Relaxed surfaces of Al3Os2 (I4/mmm)

Miller indices refer to the conventional cell with roughly a = 3.1 Å, c = 14.2 Å. A slab's termination, or an adsorbate's site, needn't be the most stable one. Unless it was free, the lattice is the bulk crystal's, which may come from another functional.

A (001) slab (6 Al and 4 Os atoms), relaxed in r2SCAN:
10
Lattice="3.1057 0 0 0 3.1057 0 0 0 27.0109" pbc="T T F"
Al 0 0 7.273
Os 1.553 1.553 8.444
Al 0 0 9.998
Os 1.553 1.553 11.481
Al 0 0 12.754
Al 1.553 1.553 14.257
Os 0 0 15.53
Al 1.553 1.553 17.013
Os 0 0 18.567
Al 1.553 1.553 19.738
